Relaxed surfaces of Sc6IrTe2 (P-62m)

Miller indices refer to the conventional cell with roughly a = 7.7 Å, c = 3.8 Å. A slab's termination, or an adsorbate's site, needn't be the most stable one. Unless it was free, the lattice is the bulk crystal's, which may come from another functional.

A (0001) slab (3 Ir, 18 Sc and 6 Te atoms, net moment 4.4 μB), relaxed in r2SCAN with the first 9 atoms held:
27
Lattice="7.7476 0 0 -3.8738 6.7096 0 0 0 24.4802" pbc="T T F"
Sc 5.886 0 11.282
Sc 0.931 1.612 11.282
Te 3.874 2.237 11.282
Te 0 4.473 11.282
Sc -2.943 5.097 11.282
Ir 0 0 13.198
Sc 3.001 0 13.198
Sc -1.5 2.599 13.198
Sc 2.373 4.111 13.198
Te 3.874 2.237 7.368
Te 0 4.473 7.368
Sc 5.809 0 7.638
Sc 0.969 1.679 7.638
Sc -2.904 5.031 7.638
Ir 0 0 9.311
Sc 3.083 0 9.41
Sc -1.541 2.67 9.41
Sc 2.332 4.04 9.41
Sc 5.906 0 15.078
Sc 0.921 1.595 15.078
Sc -2.953 5.115 15.078
Te 3.874 2.237 15.234
Te 0 4.473 15.234
Ir 0 0 16.898
Sc 2.748 0 16.991
Sc -1.374 2.38 16.991
Sc 2.5 4.329 16.991

A (10-10) slab (2 Ir, 12 Sc and 4 Te atoms, net moment 1.3 μB), relaxed in r2SCAN:
18
Lattice="3.8321 0 0 0 7.7476 0 0 0 26.8073" pbc="T T F"
Sc 0 5.474 7.701
Te 1.916 7.713 7.876
Sc 1.916 2.881 8.264
Ir 0 3.745 9.755
Sc 0 0.866 10.086
Sc 1.916 5.685 10.151
Sc 1.916 3.007 11.599
Te 1.916 0.043 12.31
Sc 0 5.45 12.727
Sc 0 1.577 14.08
Te 1.916 3.917 14.497
Sc 1.916 6.881 15.208
Sc 1.916 1.811 16.657
Sc 0 4.74 16.721
Ir 0 7.619 17.052
Sc 1.916 6.755 18.543
Te 1.916 3.839 18.931
Sc 0 1.6 19.106

A (11-21) slab (4 Ir, 24 Sc and 8 Te atoms, net moment 5.9 μB), relaxed in r2SCAN with the first 18 atoms held:
36
Lattice="8.6435 0 0 -1.7733 8.4596 0 0 0 24.4879" pbc="T T F"
Te 7.72 2.41 10.174
Te 0.775 8.05 10.174
Sc 5.525 0.283 10.481
Sc -0.857 5.466 10.481
Sc 5.082 3.7 10.829
Sc 2.579 5.733 10.829
Sc 2.053 2.528 10.923
Ir 5.097 6.276 11.536
Sc 6.781 8.35 11.589
Te 4.247 1.682 12.899
Te 0.775 4.502 12.899
Sc 7.224 2.375 13.206
Sc 0.842 7.558 13.206
Sc 3.752 4.62 13.647
Sc 6.781 5.792 13.553
Sc 4.278 7.825 13.553
Sc 1.61 1.982 14.314
Ir 6.796 8.368 14.261
Te 5.945 0.352 7.354
Te -0.875 5.891 7.354
Sc 6.086 3.411 7.919
Sc 2.09 6.656 7.919
Sc 3.424 1.747 8.213
Sc 1.007 3.71 8.213
Sc 0.38 0.468 8.306
Ir 3.487 4.294 8.701
Sc 5.163 6.357 8.867
Sc 4.275 1.259 15.848
Te 6.016 3.801 15.762
Sc 0.355 4.443 15.848
Te 2.486 6.668 15.762
Sc 5.456 6.718 16.214
Sc 7.777 1.432 16.357
Sc -0.194 7.906 16.357
Ir 1.724 2.123 16.736
Sc 3.294 4.056 17.027

A (10-11) slab (4 Ir, 24 Sc and 8 Te atoms, net moment 4.3 μB), relaxed in r2SCAN with the first 14 atoms held:
36
Lattice="7.7476 0 0 3.8738 7.7268 0 0 0 27.8355" pbc="T T F"
Sc 0.931 1.451 11.577
Te 3.874 0.909 11.887
Sc 3.001 3.801 12.441
Ir 7.748 3.801 12.441
Te 3.874 6.693 12.996
Sc 8.678 6.151 13.306
Sc 6.247 1.544 13.73
Sc 5.886 4.751 14.105
Sc 2.373 0.231 14.48
Sc 8.678 3.351 14.905
Te 3.874 2.809 15.214
Sc 3.001 5.702 15.769
Ir 7.748 5.702 15.769
Te 7.748 0.867 16.324
Sc 5.921 1.082 7.709
Sc 6.354 4.129 8.039
Te 7.734 6.78 8.398
Sc 4.809 7.424 8.463
Ir 7.834 2.051 9.057
Sc 3.021 1.965 9.224
Te 3.872 4.817 9.567
Sc 8.702 4.362 10.038
Sc 10.088 7.356 10.489
Sc 5.9 2.838 10.786
Sc 6.237 6.074 11.095
Sc 4.829 0.283 16.418
Sc 6.196 3.357 17.175
Sc 5.919 6.692 17.481
Sc 2.375 2.169 17.804
Sc 8.543 5.394 18.393
Te 3.769 4.892 18.665
Ir 4.138 0.398 18.848
Sc 6.884 0.106 18.998
Te 7.904 2.787 19.852
Sc 4.904 2.52 20.038
Sc 2.276 0.392 20.439

A (21-31) slab (5 Ir, 30 Sc and 10 Te atoms, net moment 5.5 μB), relaxed in r2SCAN with the first 18 atoms held:
45
Lattice="8.6435 0 0 -0.0743 10.8977 0 0 0 25.4643" pbc="T T F"
Sc 4.278 10.124 10.778
Sc 8.554 1.95 10.86
Te 0.775 6.743 10.975
Sc 6.781 8.155 11.286
Ir 6.796 10.827 11.327
Te 4.247 4.013 11.68
Sc 3.752 7.044 11.67
Sc 7.224 4.76 11.804
Sc 2.616 1.587 12.623
Sc 6.051 1.933 12.893
Sc 1.61 4.656 12.975
Te 2.474 9.45 13.09
Ir 8.569 2.636 13.442
Sc 8.48 10.862 13.401
Te 5.946 6.719 13.794
Sc 5.451 9.751 13.785
Sc 0.28 7.467 13.919
Sc 4.314 4.294 14.738
Te 0.782 9.153 7.386
Sc 3.728 10.072 7.844
Sc 7.757 7.024 8.576
Sc 2.667 7.348 8.72
Sc 6.864 10.102 8.746
Te 7.599 3.949 8.789
Ir 5.126 8.141 9.06
Sc 5.096 5.527 9.239
Te 2.494 1.296 9.527
Sc 2.031 4.352 9.688
Sc 5.403 2.004 9.792
Sc 0.877 9.692 10.49
Sc 7.801 4.682 14.936
Sc 3.202 7.185 14.902
Te 4.32 1.262 15.265
Sc 1.63 2.594 15.494
Sc 7.24 1.699 15.857
Ir 1.704 5.195 15.883
Sc 2.149 10.115 15.922
Te 7.741 9.597 16.064
Sc 6.061 7.187 16.683
Ir 3.621 8.231 17.125
Sc 0.939 7.434 17.154
Te 5.965 4.201 17.353
Sc 5.06 10.212 17.449
Sc 0.194 4.377 17.781
Sc 3.425 5.665 17.768

A (21-31) slab (5 Ir, 30 Sc and 10 Te atoms, net moment 7.1 μB), relaxed in r2SCAN with the first 18 atoms held:
45
Lattice="8.6435 0 0 -0.0743 10.8977 0 0 0 26.2839" pbc="T T F"
Sc 2.616 1.587 11.328
Sc 6.051 1.933 11.598
Sc 1.61 4.656 11.68
Te 2.474 9.45 11.794
Ir 8.569 2.636 12.147
Sc 8.48 10.862 12.106
Te 5.946 6.719 12.499
Sc 5.451 9.751 12.489
Sc 0.28 7.467 12.623
Sc 4.314 4.294 13.443
Sc 7.75 4.639 13.712
Sc 3.309 7.363 13.794
Te 4.247 1.259 13.909
Sc 1.61 2.671 14.221
Ir 1.625 5.342 14.262
Sc 7.224 1.56 14.604
Te 7.645 9.426 14.614
Sc 1.979 10.173 14.738
Sc 6.769 10.6 7.433
Te 2.477 1.051 8.247
Sc 5.313 2.07 8.615
Sc 0.895 9.684 9.379
Sc 8.503 2.002 9.493
Te 0.652 6.644 9.622
Sc 4.376 10.193 9.571
Ir 7.07 10.696 9.84
Sc 6.748 8.16 9.994
Te 4.171 4.072 10.377
Sc 3.711 7.093 10.498
Sc 7.071 4.72 10.622
Sc 6.026 6.96 15.585
Sc 0.862 7.391 15.744
Sc 4.956 9.95 15.808
Te 6.008 3.941 16.078
Sc 3.325 5.244 16.323
Sc 0.298 4.404 16.621
Ir 3.472 7.812 16.6
Sc 3.952 1.883 16.735
Te 0.925 1.377 16.85
Sc 7.772 9.913 17.492
Sc 2.668 10.117 17.908
Ir 5.21 10.816 18.125
Te 7.712 6.914 18.161
Sc 5.144 8.335 18.52
Sc 1.939 7.093 18.562

A (31-40) slab (6 Ir, 36 Sc and 12 Te atoms, net moment 8.8 μB), relaxed in r2SCAN with the first 21 atoms held:
54
Lattice="3.8321 0 0 0 27.9342 0 0 0 27.7084" pbc="T T F"
Sc 1.916 9.153 11.545
Sc 1.916 3.956 11.92
Te 1.916 13.967 12.094
Sc 0 23.395 12.496
Sc 0 6.757 12.613
Te 1.916 25.785 12.714
Sc 1.916 0.858 12.815
Sc 0 19.271 13.033
Ir 0 9.67 13.334
Sc 1.916 16.674 13.406
Sc 1.916 11.477 13.781
Te 1.916 21.488 13.954
Sc 0 2.981 14.356
Sc 0 14.277 14.474
Te 1.916 5.372 14.575
Sc 1.916 8.379 14.676
Sc 0 26.792 14.894
Ir 0 17.19 15.195
Sc 1.916 24.195 15.267
Sc 1.916 18.998 15.642
Te 1.916 1.074 15.815
Sc 1.916 21.955 7.637
Sc 0 24.656 7.641
Te 1.916 26.792 8.414
Sc 0 19.716 9.081
Ir 0 22.479 9.263
Sc 1.916 1.654 9.523
Sc 0 4.321 9.614
Sc 1.916 24.25 10.096
Te 1.916 6.492 10.265
Te 1.916 18.222 10.833
Sc 0 27.138 10.76
Sc 1.916 21.295 10.935
Sc 0 15.961 11.007
Ir 0 2.008 11.196
Sc 0 11.797 11.454
Sc 0 10.519 16.225
Te 1.916 12.891 16.406
Sc 0 21.784 16.371
Sc 1.916 15.932 16.604
Sc 0 6.408 16.74
Sc 1.916 3.781 17.157
Ir 0 24.437 17.216
Sc 1.916 26.455 17.418
Te 1.916 8.653 17.658
Sc 0 18.226 17.87
Sc 0 1.348 18.111
Te 1.916 20.423 18.328
Sc 1.916 23.401 18.592
Ir 0 4.571 18.803
Sc 1.916 6.211 19.432
Sc 0 25.829 19.685
Te 1.916 0.122 20.077
Sc 1.916 3.114 20.11

A (21-30) slab (5 Ir, 30 Sc and 10 Te atoms, net moment 6.3 μB), relaxed in r2SCAN with the first 18 atoms held:
45
Lattice="3.8321 0 0 0 20.4981 0 0 0 28.2273" pbc="T T F"
Ir 0 1.464 11.951
Sc 0 15.209 12.361
Sc 0 11.053 12.522
Sc 1.916 3.223 12.56
Sc 1.916 8.433 12.658
Te 1.916 17.57 12.796
Sc 1.916 0.057 13.169
Sc 0 5.949 13.504
Te 1.916 13.177 13.641
Ir 0 8.785 14.487
Sc 0 2.031 14.897
Sc 1.916 10.544 15.096
Sc 0 18.374 15.058
Sc 1.916 15.754 15.194
Te 1.916 4.392 15.332
Sc 1.916 7.378 15.705
Sc 0 13.27 16.04
Te 1.916 0 16.177
Sc 1.916 14.259 7.392
Sc 0 16.94 7.694
Sc 0 11.866 8.613
Te 1.916 18.999 8.66
Ir 0 14.572 9.071
Sc 1.916 1.088 10.131
Sc 0 7.955 10.139
Sc 1.916 16.284 10.056
Te 1.916 10.217 10.228
Sc 0 3.751 10.272
Sc 1.916 13.264 10.617
Sc 0 19.021 11.015
Te 1.916 5.895 11.067
Ir 0 15.798 17.192
Sc 0 9.327 17.392
Sc 1.916 17.784 17.534
Sc 0 5.213 17.588
Sc 1.916 2.563 17.762
Te 1.916 11.638 17.849
Sc 1.916 14.599 18.427
Sc 0 0.053 18.491
Te 1.916 7.352 18.688
Ir 0 3.197 19.475
Sc 0 16.928 19.746
Sc 1.916 4.768 20.249
Te 1.916 19.128 20.323
Sc 1.916 1.615 20.635

A (20-21) slab (5 Ir, 30 Sc and 10 Te atoms, net moment 6.6 μB), relaxed in r2SCAN with the first 18 atoms held:
45
Lattice="7.7476 0 0 3.8738 10.1862 0 0 0 27.3728" pbc="T T F"
Sc 5.886 10.092 11.657
Sc 6.247 6.938 12.35
Te 7.748 4.262 12.498
Ir 3.874 1.347 12.919
Sc 6.875 1.347 12.919
Sc 8.678 9.03 12.87
Sc 4.805 3.851 12.968
Te 3.874 8.618 13.34
Sc 2.373 5.942 13.488
Sc 2.012 2.789 14.181
Sc 6.247 9.821 14.874
Te 7.748 7.145 15.023
Sc 4.805 1.727 15.394
Ir 3.874 4.23 15.443
Sc 6.875 4.23 15.443
Sc 4.805 6.734 15.492
Te 7.748 1.316 15.864
Sc 10.121 8.826 16.012
Te 3.966 8.284 7.404
Sc 8.592 3.132 7.561
Sc 8.798 7.978 7.807
Te 3.799 2.664 8.12
Sc 3.051 5.485 8.116
Ir 8.21 5.419 8.378
Sc 2.278 0.114 8.558
Sc 6.065 7.088 9.059
Sc 6.323 4.049 9.773
Te 7.73 1.359 9.889
Ir 7.816 8.788 10.046
Sc 4.784 1.02 10.435
Sc 10.806 8.646 10.367
Sc 8.757 6.332 10.625
Sc 2.297 3.084 10.845
Te 3.962 5.733 10.845
Sc 9.792 5.702 16.687
Sc 2.339 2.6 17.401
Te 7.718 10.093 17.687
Sc 4.867 4.486 17.858
Sc 6.899 7.047 17.92
Sc 4.771 9.481 17.963
Ir 3.951 7.007 18.104
Sc 6.321 1.485 18.35
Te 7.765 4.206 18.529
Sc 9.812 8.458 19.085
Sc 2.559 5.419 19.667

A (30-31) slab (6 Ir, 36 Sc and 12 Te atoms, net moment 7.9 μB), relaxed in r2SCAN with the first 21 atoms held:
54
Lattice="7.7476 0 0 3.8738 13.311 0 0 0 26.4897" pbc="T T F"
Sc 2.012 1.582 11.313
Te 7.748 6.019 11.313
Te 3.874 10.456 11.313
Sc 4.805 5.705 11.852
Sc 2.373 7.857 11.966
Ir 3.874 3.237 12.279
Sc 6.875 3.237 12.279
Sc 6.247 11.929 12.592
Sc 4.805 0.77 12.706
Te 7.748 0.455 13.245
Sc 2.012 4.892 13.245
Te 7.748 9.329 13.245
Sc 4.805 9.014 13.784
Sc 10.121 11.167 13.898
Ir 3.874 6.547 14.211
Sc 6.875 6.547 14.211
Sc 2.373 1.927 14.524
Sc 4.805 4.079 14.637
Te 7.748 3.765 15.176
Sc 9.76 8.202 15.176
Te 7.748 12.639 15.176
Te 3.922 12.31 7.452
Sc 8.745 12.123 7.89
Sc 2.191 1.101 8.372
Sc 8.534 7.302 8.542
Sc 2.96 9.738 8.689
Ir 8.105 9.736 8.873
Sc 6.215 5.301 8.969
Te 7.666 2.704 9.323
Te 3.744 6.945 9.259
Sc 6.007 11.449 9.339
Sc 4.772 2.454 9.907
Ir 7.83 13.303 9.978
Sc 2.254 4.448 10.082
Sc 10.785 13.238 10.3
Sc 6.258 8.535 10.555
Sc 8.71 10.962 10.955
Sc 4.818 12.174 15.578
Sc 6.258 1.21 15.852
Sc 6.889 9.85 16.207
Sc 2.292 5.334 16.41
Ir 3.988 9.815 16.521
Sc 4.773 7.341 16.591
Sc 9.854 11.662 17.131
Te 7.681 7.066 17.177
Te 3.91 2.805 17.275
Sc 6.322 4.433 17.6
Sc 0.929 2.493 17.74
Ir 0.302 0.056 17.757
Sc 3.062 0.013 17.88
Sc 9.952 8.676 18.116
Sc 4.842 10.968 18.664
Sc 6.079 1.114 18.976
Te 7.78 10.701 19.04
